Relaxed structures: P-62m Pd2Si(10-10) on I41/amd GdVO4(100)

2 cells of Pd2Si(10-10) on 1 of GdVO4(100), with [1-210] along [001]; the film is strained by +2.5% and −2.3% in the plane and +0.1% along its normal. The learned potential PET-MAD placed the film on the substrate, for up to three pairs of terminations. DFT then relaxed up to 6 Å on each side of the interface, with the rest of the substrate held and the rest of the film rigid, and the same atoms of each slab alone.

The interface (12 Gd, 48 O, 36 Pd, 18 Si and 12 V atoms), relaxed in r2SCAN+rVV10:
126
Lattice="6.3167 0 0 0 7.1589 0 0 0 50.4" pbc="T T F"
O 5.899 0 6.736
O 5.159 3.576 6.735
O 3.599 1.302 7.867
O 1.143 2.271 7.866
V 0.002 3.577 7.919
O 1.143 4.884 7.862
O 3.602 5.85 7.865
V 4.741 7.156 7.922
Gd 3.21 3.575 8.052
Gd 1.531 7.156 8.051
O 5.246 3.579 9.293
O 5.814 7.153 9.295
O 2.688 3.58 10.218
O 2.052 7.155 10.219
V 3.167 0 11.524
O 4.253 1.313 11.533
O 0.488 2.265 11.533
V 1.573 3.579 11.523
Gd 4.745 3.579 11.51
O 0.484 4.891 11.534
O 4.253 5.845 11.537
Gd 6.313 7.158 11.512
O 2.066 0 12.822
O 2.671 3.579 12.822
O 5.83 0 13.77
O 5.225 3.579 13.77
Gd 1.579 0 15.086
V 4.737 0 15.086
O 3.646 1.316 15.086
O 1.092 2.263 15.086
V 0 3.579 15.086
Gd 3.158 3.579 15.086
O 1.092 4.895 15.086
O 3.646 5.843 15.086
O 5.83 0 16.402
O 5.225 3.579 16.402
O 2.066 0 17.349
O 2.671 3.579 17.349
Gd 0 0 18.665
V 3.158 0 18.665
O 4.25 1.316 18.665
O 0.487 2.263 18.665
V 1.579 3.579 18.665
Gd 4.737 3.579 18.665
O 0.487 4.895 18.665
O 4.25 5.843 18.665
O 2.066 0 19.981
O 2.671 3.579 19.981
O 5.83 0 20.929
O 5.225 3.579 20.929
Gd 1.578 0.002 22.235
V 4.739 0.002 22.247
O 1.1 2.269 22.246
V 0.011 3.582 22.232
Gd 3.174 3.582 22.21
O 1.1 4.894 22.24
O 3.645 1.31 22.258
O 3.644 5.853 22.258
O 5.819 0.001 23.58
O 5.237 3.586 23.551
O 2.031 0.004 24.532
O 2.723 3.594 24.47
O 0.466 2.275 25.73
V 1.547 3.592 25.698
O 0.465 4.909 25.737
V 3.165 0.013 25.795
Gd 6.281 0.013 25.838
O 4.252 1.341 25.843
Gd 4.767 3.592 25.779
O 4.25 5.842 25.865
O 2.673 3.591 27.073
O 1.988 0.027 27.161
Pd 4.397 1.743 28.559
Pd 4.397 5.473 28.552
Si 2.651 0.029 28.784
Si 2.694 3.607 28.783
Pd 0.217 3.607 28.988
Pd 0.224 0.03 29.078
Pd 2.017 1.83 30.27
Pd 2.016 5.386 30.266
Si 5.884 1.831 30.513
Si 5.884 5.386 30.51
Pd 4.189 0.027 30.725
Pd 4.215 3.61 30.66
Pd 0.481 0.029 31.986
Pd 0.494 3.61 31.986
Si 2.75 0.034 32.524
Si 2.776 3.614 32.498
Pd 4.747 1.834 32.8
Pd 4.748 5.385 32.802
Pd 1.498 1.821 33.961
Pd 1.498 5.4 33.961
Si 5.937 0.03 34.289
Si 5.937 3.609 34.289
Pd 3.596 0.03 34.688
Pd 3.596 3.609 34.688
Pd 1.106 0.024 36.164
Si 2.769 1.818 36.164
Pd 5.265 1.808 36.163
Pd 1.106 3.603 36.164
Si 2.769 5.397 36.164
Pd 5.265 5.388 36.163
Pd 3.598 0.029 37.639
Pd 3.598 3.608 37.639
Si 5.937 0.031 38.041
Si 5.937 3.611 38.041
Pd 1.5 1.821 38.368
Pd 1.5 5.4 38.368
Pd 4.699 1.818 39.502
Pd 4.699 5.397 39.502
Si 2.743 0.037 39.846
Si 2.743 3.617 39.846
Pd 0.433 0.029 40.29
Pd 0.433 3.609 40.29
Pd 4.247 0.029 41.636
Pd 4.247 3.608 41.636
Pd 2.027 1.819 41.822
Si 5.888 1.819 41.807
Pd 2.027 5.399 41.822
Si 5.888 5.399 41.807
Pd 0.321 0.031 43.266
Pd 0.321 3.61 43.266
Si 2.691 0.03 43.516
Si 2.691 3.61 43.516
Pd 4.254 1.819 43.744
Pd 4.254 5.398 43.744

The slab of I41/amd GdVO4(100) alone (12 Gd, 48 O and 12 V atoms), relaxed in r2SCAN+rVV10:
72
Lattice="6.3167 0 0 0 7.1589 0 0 0 33.6" pbc="T T F"
O 5.899 0 6.66
O 5.159 3.576 6.66
O 3.599 1.302 7.792
O 1.143 2.271 7.791
V 0.002 3.577 7.844
O 1.143 4.884 7.786
O 3.602 5.85 7.789
V 4.741 7.156 7.846
Gd 3.21 3.575 7.977
Gd 1.531 7.156 7.976
O 5.246 3.579 9.218
O 5.814 7.153 9.219
O 2.688 3.58 10.143
O 2.052 7.155 10.144
V 3.167 0 11.448
V 1.573 3.579 11.448
Gd 4.745 3.579 11.434
Gd 6.313 7.158 11.436
O 4.253 1.313 11.457
O 0.488 2.265 11.458
O 0.484 4.891 11.459
O 4.253 5.845 11.462
O 2.066 0 12.747
O 2.671 3.579 12.747
O 5.83 0 13.695
O 5.225 3.579 13.695
Gd 1.579 0 15.01
V 4.737 0 15.01
O 3.646 1.316 15.01
O 1.092 2.263 15.01
V 0 3.579 15.01
Gd 3.158 3.579 15.01
O 1.092 4.895 15.01
O 3.646 5.843 15.01
O 5.83 0 16.326
O 5.225 3.579 16.326
O 2.066 0 17.274
O 2.671 3.579 17.274
Gd 0 0 18.59
V 3.158 0 18.59
O 4.25 1.316 18.59
O 0.487 2.263 18.59
V 1.579 3.579 18.59
Gd 4.737 3.579 18.59
O 0.487 4.895 18.59
O 4.25 5.843 18.59
O 2.066 0 19.906
O 2.671 3.579 19.906
O 5.83 0 20.853
O 5.225 3.579 20.853
Gd 1.592 0.001 22.182
V 4.742 0.001 22.163
O 3.656 1.313 22.158
O 1.081 2.268 22.159
Gd 3.145 3.58 22.182
V 6.312 3.58 22.163
O 1.081 4.892 22.157
O 3.656 5.848 22.158
O 5.845 0.001 23.476
O 5.208 3.581 23.476
O 2.091 0.003 24.431
O 2.646 3.583 24.431
Gd 0.034 0.003 25.682
Gd 4.702 3.583 25.682
V 3.147 0.003 25.808
V 1.589 3.583 25.808
O 4.287 1.309 25.858
O 0.45 2.278 25.858
O 0.45 4.888 25.858
O 4.287 5.857 25.86
O 2.003 0.004 27.006
O 2.733 3.583 27.006

The strained slab of P-62m Pd2Si(10-10) alone (36 Pd and 18 Si atoms), relaxed in r2SCAN+rVV10:
54
Lattice="6.3167 0 0 0 7.1589 0 0 0 28.8" pbc="T T F"
Pd 4.243 1.825 6.817
Pd 4.242 5.405 6.816
Si 2.67 0.037 7.056
Si 2.67 3.613 7.056
Pd 0.315 0.037 7.267
Pd 0.315 3.612 7.267
Pd 2.028 1.824 8.73
Si 5.883 1.825 8.719
Pd 2.027 5.404 8.723
Si 5.883 5.405 8.715
Pd 4.237 0.035 8.926
Pd 4.237 3.615 8.926
Pd 0.442 0.034 10.246
Pd 0.442 3.617 10.246
Si 2.747 0.04 10.724
Si 2.747 3.621 10.724
Pd 4.732 1.825 11.058
Pd 4.729 5.404 11.057
Pd 1.502 1.827 12.197
Pd 1.502 5.406 12.197
Si 5.941 0.036 12.525
Si 5.941 3.615 12.525
Pd 3.601 0.035 12.924
Pd 3.601 3.615 12.924
Pd 1.11 0.03 14.4
Si 2.774 1.824 14.4
Pd 5.269 1.814 14.399
Pd 1.11 3.609 14.4
Si 2.774 5.403 14.4
Pd 5.269 5.394 14.399
Pd 3.602 0.035 15.875
Pd 3.602 3.614 15.875
Si 5.941 0.037 16.277
Si 5.941 3.617 16.277
Pd 1.504 1.826 16.603
Pd 1.504 5.406 16.603
Pd 4.704 1.824 17.738
Pd 4.704 5.403 17.738
Si 2.747 0.043 18.082
Si 2.747 3.623 18.082
Pd 0.438 0.035 18.526
Pd 0.438 3.615 18.526
Pd 4.252 0.035 19.872
Pd 4.252 3.614 19.872
Si 5.893 1.825 20.043
Si 5.893 5.405 20.043
Pd 2.032 1.825 20.058
Pd 2.032 5.405 20.058
Pd 0.326 0.037 21.502
Pd 0.326 3.616 21.502
Si 2.696 0.036 21.752
Si 2.696 3.616 21.752
Pd 4.258 1.825 21.98
Pd 4.258 5.404 21.98

The interface (12 Gd, 48 O, 36 Pd, 18 Si and 12 V atoms), relaxed in r2SCAN+rVV10:
126
Lattice="6.3167 0 0 0 7.1589 0 0 0 50.4" pbc="T T F"
O 5.899 0 6.613
O 5.159 3.576 6.612
O 3.599 1.302 7.744
O 1.143 2.271 7.743
O 1.143 4.884 7.739
O 3.602 5.85 7.742
V 0.002 3.577 7.796
V 4.741 7.156 7.799
Gd 3.21 3.575 7.929
Gd 1.531 7.156 7.928
O 5.246 3.579 9.17
O 5.814 7.153 9.172
O 2.688 3.58 10.095
O 2.052 7.155 10.096
V 3.167 0 11.401
O 4.253 1.313 11.41
O 0.488 2.265 11.41
V 1.573 3.579 11.4
Gd 4.745 3.579 11.387
O 0.484 4.891 11.411
O 4.253 5.845 11.414
Gd 6.313 7.158 11.389
O 2.066 0 12.7
O 2.671 3.579 12.7
O 5.83 0 13.647
O 5.225 3.579 13.647
Gd 1.579 0 14.963
V 4.737 0 14.963
O 3.646 1.316 14.963
O 1.092 2.263 14.963
V 0 3.579 14.963
Gd 3.158 3.579 14.963
O 1.092 4.895 14.963
O 3.646 5.843 14.963
O 5.83 0 16.279
O 5.225 3.579 16.279
O 2.066 0 17.226
O 2.671 3.579 17.226
Gd 0 0 18.542
V 3.158 0 18.542
O 4.25 1.316 18.542
O 0.487 2.263 18.542
V 1.579 3.579 18.542
Gd 4.737 3.579 18.542
O 0.487 4.895 18.542
O 4.25 5.843 18.542
O 2.066 0 19.858
O 2.671 3.579 19.858
O 5.83 0 20.806
O 5.225 3.579 20.806
Gd 1.56 0 22.091
V 4.723 0 22.107
O 3.633 1.312 22.117
O 1.085 2.271 22.138
Gd 3.155 3.58 22.11
V 6.306 3.58 22.132
O 1.085 4.888 22.138
O 3.633 5.847 22.117
O 5.806 0 23.432
O 5.227 3.58 23.466
O 2.004 0.001 24.351
O 2.696 3.58 24.389
V 3.165 0.001 25.594
O 4.25 1.318 25.64
V 1.536 3.581 25.631
O 4.25 5.844 25.64
Gd 6.265 0.001 25.663
O 0.45 2.259 25.719
Gd 4.737 3.581 25.741
O 0.45 4.902 25.719
O 2.014 0.002 26.945
O 2.67 3.581 27.01
Si 1.859 0.002 28.639
Pd 0.322 1.913 28.602
Pd 0.322 5.249 28.602
Si 2.132 3.581 28.669
Pd 4.629 0.002 28.89
Pd 4.558 3.581 29.175
Pd 2.751 1.708 29.999
Pd 2.751 5.454 29.999
Si 5.137 1.709 30.484
Si 5.138 5.453 30.485
Pd 0.7 0.002 30.862
Pd 0.841 3.581 30.937
Pd 3.748 0.001 32.033
Pd 3.686 3.581 32.021
Si 1.929 1.777 32.346
Si 1.929 5.386 32.346
Pd 5.882 1.803 32.718
Pd 5.882 5.36 32.718
Si 5.074 0.005 34.213
Pd 3.411 1.79 34.213
Pd 1.253 3.575 34.211
Si 5.074 3.584 34.213
Pd 3.411 5.37 34.213
Pd 1.253 7.154 34.211
Pd 5.903 1.795 35.687
Pd 5.903 5.375 35.687
Si 1.926 1.798 36.089
Si 1.926 5.377 36.089
Pd 3.805 0.008 36.416
Pd 3.805 3.587 36.416
Pd 0.644 0.008 37.614
Pd 0.644 3.587 37.614
Si 5.084 1.796 37.942
Si 5.084 5.376 37.942
Pd 2.743 1.796 38.34
Pd 2.743 5.376 38.34
Pd 4.441 0.006 39.739
Pd 4.441 3.586 39.739
Si 1.916 0.008 39.788
Pd 0.257 1.797 39.836
Si 1.916 3.587 39.788
Pd 0.257 5.377 39.836
Pd 2.796 1.796 41.208
Pd 2.796 5.376 41.208
Si 5.106 1.812 41.722
Si 5.106 5.392 41.722
Pd 0.728 0.008 42.033
Pd 0.728 3.587 42.033
Pd 3.628 0.004 43.186
Pd 3.628 3.583 43.186
Si 1.899 1.798 43.446
Si 1.899 5.378 43.446
Pd 5.855 1.794 43.875
Pd 5.855 5.373 43.875

The strained slab of P-62m Pd2Si(10-10) alone (36 Pd and 18 Si atoms), relaxed in r2SCAN+rVV10:
54
Lattice="6.3167 0 0 0 7.1589 0 0 0 28.8" pbc="T T F"
Pd 0.408 1.787 6.732
Pd 0.408 5.369 6.732
Si 2.013 3.578 6.861
Si 2.016 7.158 6.863
Pd 4.513 3.579 7.154
Pd 4.513 7.158 7.159
Pd 2.757 1.79 8.254
Pd 2.758 5.367 8.254
Si 5.163 1.791 8.605
Si 5.163 5.367 8.605
Pd 0.71 3.578 9.011
Pd 0.714 7.157 9.014
Pd 3.693 3.577 10.212
Pd 3.691 7.157 10.211
Si 1.875 1.789 10.519
Si 1.875 5.368 10.519
Pd 5.836 1.787 10.88
Pd 5.836 5.368 10.88
Si 5.018 0.001 12.372
Pd 3.355 1.786 12.372
Pd 1.197 3.571 12.37
Si 5.018 3.58 12.372
Pd 3.355 5.366 12.372
Pd 1.197 7.15 12.37
Pd 5.847 1.791 13.846
Pd 5.847 5.371 13.846
Si 1.869 1.794 14.248
Si 1.869 5.373 14.248
Pd 3.749 0.004 14.575
Pd 3.749 3.583 14.575
Pd 0.588 0.004 15.773
Pd 0.588 3.583 15.773
Si 5.027 1.792 16.101
Si 5.027 5.372 16.101
Pd 2.687 1.792 16.499
Pd 2.687 5.372 16.499
Si 1.86 0.004 17.947
Pd 4.385 0.002 17.898
Si 1.86 3.583 17.947
Pd 4.385 3.582 17.898
Pd 0.2 1.794 17.995
Pd 0.2 5.373 17.995
Pd 2.739 1.792 19.367
Pd 2.739 5.372 19.367
Si 5.05 1.808 19.881
Si 5.05 5.388 19.881
Pd 0.672 0.004 20.192
Pd 0.672 3.583 20.192
Pd 3.572 0 21.345
Pd 3.572 3.579 21.345
Si 1.843 1.795 21.605
Si 1.843 5.374 21.605
Pd 5.799 1.79 22.035
Pd 5.799 5.369 22.035

The interface (12 Gd, 48 O, 36 Pd, 18 Si and 12 V atoms), relaxed in r2SCAN+rVV10:
126
Lattice="6.3167 0 0 0 7.1589 0 0 0 50.4" pbc="T T F"
O 5.899 0 6.778
O 5.159 3.576 6.778
O 3.599 1.302 7.909
O 1.143 2.271 7.909
O 1.143 4.884 7.904
O 3.602 5.85 7.907
V 0.002 3.577 7.962
V 4.741 7.156 7.964
Gd 3.21 3.575 8.095
Gd 1.531 7.156 8.094
O 5.246 3.579 9.335
O 5.814 7.153 9.337
O 2.688 3.58 10.26
O 2.052 7.155 10.261
V 3.167 0 11.566
O 4.253 1.313 11.575
O 0.488 2.265 11.575
V 1.573 3.579 11.565
Gd 4.745 3.579 11.552
O 0.484 4.891 11.576
O 4.253 5.845 11.58
Gd 6.313 7.158 11.554
O 2.066 0 12.865
O 2.671 3.579 12.865
O 5.83 0 13.812
O 5.225 3.579 13.812
Gd 1.579 0 15.128
V 4.737 0 15.128
O 3.646 1.316 15.128
O 1.092 2.263 15.128
V 0 3.579 15.128
Gd 3.158 3.579 15.128
O 1.092 4.895 15.128
O 3.646 5.843 15.128
O 5.83 0 16.444
O 5.225 3.579 16.444
O 2.066 0 17.392
O 2.671 3.579 17.392
Gd 0 0 18.708
V 3.158 0 18.708
O 4.25 1.316 18.708
O 0.487 2.263 18.708
V 1.579 3.579 18.708
Gd 4.737 3.579 18.708
O 0.487 4.895 18.708
O 4.25 5.843 18.708
O 2.066 0 20.024
O 2.671 3.579 20.024
O 5.83 0 20.971
O 5.225 3.579 20.971
O 3.654 1.306 22.306
O 1.108 2.266 22.28
V 0.018 3.578 22.27
Gd 3.182 3.578 22.253
O 1.108 4.889 22.282
O 3.655 5.849 22.304
Gd 1.586 7.157 22.277
V 4.75 7.157 22.298
O 5.253 3.576 23.595
O 5.829 7.156 23.633
O 2.742 3.571 24.514
O 2.05 7.152 24.558
O 0.494 2.254 25.801
V 1.58 3.57 25.754
Gd 4.799 3.57 25.821
O 0.494 4.886 25.802
V 3.209 7.149 25.801
O 4.297 1.313 25.915
O 4.298 5.827 25.909
Gd 0.007 7.15 25.903
O 2.74 3.568 27.104
O 2.069 7.146 27.182
Pd 4.381 1.67 28.726
Pd 4.381 5.457 28.728
Si 2.8 3.564 28.804
Si 2.587 7.143 28.841
Pd 0.14 3.563 28.996
Pd 0.164 7.143 29.311
Pd 1.967 1.847 30.189
Pd 1.967 5.28 30.189
Si 5.906 1.871 30.571
Si 5.907 5.256 30.571
Pd 4.067 3.563 30.983
Pd 3.968 7.143 31.041
Pd 1.117 3.563 32.331
Pd 1.137 7.143 32.3
Si 2.818 1.773 32.495
Si 2.818 5.352 32.495
Pd 5.32 1.768 32.821
Pd 5.32 5.358 32.821
Pd 3.568 3.562 33.952
Pd 3.568 7.141 33.952
Si 5.907 3.564 34.353
Si 5.907 7.144 34.353
Pd 1.47 1.774 34.68
Pd 1.47 5.354 34.68
Pd 4.626 1.774 35.878
Pd 4.626 5.354 35.878
Si 2.748 3.563 36.206
Si 2.748 7.142 36.206
Pd 0.408 3.563 36.605
Pd 0.408 7.142 36.605
Pd 2.076 1.762 38.08
Si 5.897 1.772 38.081
Pd 4.234 3.557 38.081
Pd 2.076 5.341 38.08
Si 5.897 5.351 38.081
Pd 4.234 7.136 38.081
Pd 0.399 3.558 39.569
Pd 0.399 7.137 39.569
Si 2.757 3.565 39.938
Si 2.757 7.144 39.938
Pd 4.576 1.769 40.231
Pd 4.576 5.349 40.231
Pd 1.565 1.769 41.426
Pd 1.565 5.348 41.426
Si 6.026 3.563 41.845
Si 6.026 7.143 41.845
Pd 3.64 3.56 42.186
Pd 3.64 7.139 42.186
Pd 5.394 1.773 43.316
Pd 5.394 5.352 43.316
Si 2.877 1.77 43.599
Si 2.877 5.35 43.599
Pd 1.286 3.561 43.691
Pd 1.286 7.14 43.691

The strained slab of P-62m Pd2Si(10-10) alone (36 Pd and 18 Si atoms), relaxed in r2SCAN+rVV10:
54
Lattice="6.3167 0 0 0 7.1589 0 0 0 28" pbc="T T F"
Pd 4.228 1.768 6.489
Pd 4.228 5.348 6.488
Si 2.639 3.558 6.622
Si 2.638 7.138 6.624
Pd 0.175 3.559 6.892
Pd 0.175 7.138 6.899
Pd 1.903 1.77 8.065
Pd 1.903 5.347 8.065
Si 5.823 1.771 8.305
Si 5.823 5.346 8.305
Pd 4.017 3.558 8.763
Pd 4.016 7.137 8.764
Pd 1.138 3.558 10.164
Pd 1.139 7.137 10.164
Si 2.83 1.767 10.296
Si 2.83 5.347 10.295
Pd 5.335 1.768 10.599
Pd 5.335 5.348 10.599
Pd 3.603 3.556 11.745
Pd 3.603 7.136 11.745
Si 5.942 3.559 12.147
Si 5.942 7.138 12.147
Pd 1.505 1.769 12.474
Pd 1.505 5.348 12.474
Pd 4.661 1.769 13.672
Pd 4.661 5.348 13.672
Si 2.784 3.557 14
Si 2.784 7.137 14
Pd 0.443 3.557 14.398
Pd 0.443 7.136 14.398
Pd 2.111 1.756 15.873
Si 5.933 1.766 15.875
Pd 4.269 3.551 15.875
Pd 2.111 5.336 15.873
Si 5.933 5.345 15.875
Pd 4.269 7.131 15.875
Pd 0.434 3.552 17.362
Pd 0.434 7.132 17.362
Si 2.792 3.559 17.732
Si 2.792 7.139 17.732
Pd 4.611 1.764 18.025
Pd 4.611 5.343 18.025
Pd 1.601 1.763 19.22
Pd 1.601 5.343 19.22
Si 6.061 3.557 19.638
Si 6.061 7.137 19.638
Pd 3.675 3.554 19.98
Pd 3.675 7.133 19.98
Pd 5.429 1.767 21.11
Pd 5.429 5.346 21.11
Si 2.912 1.765 21.393
Si 2.912 5.344 21.393
Pd 1.321 3.555 21.485
Pd 1.321 7.135 21.485
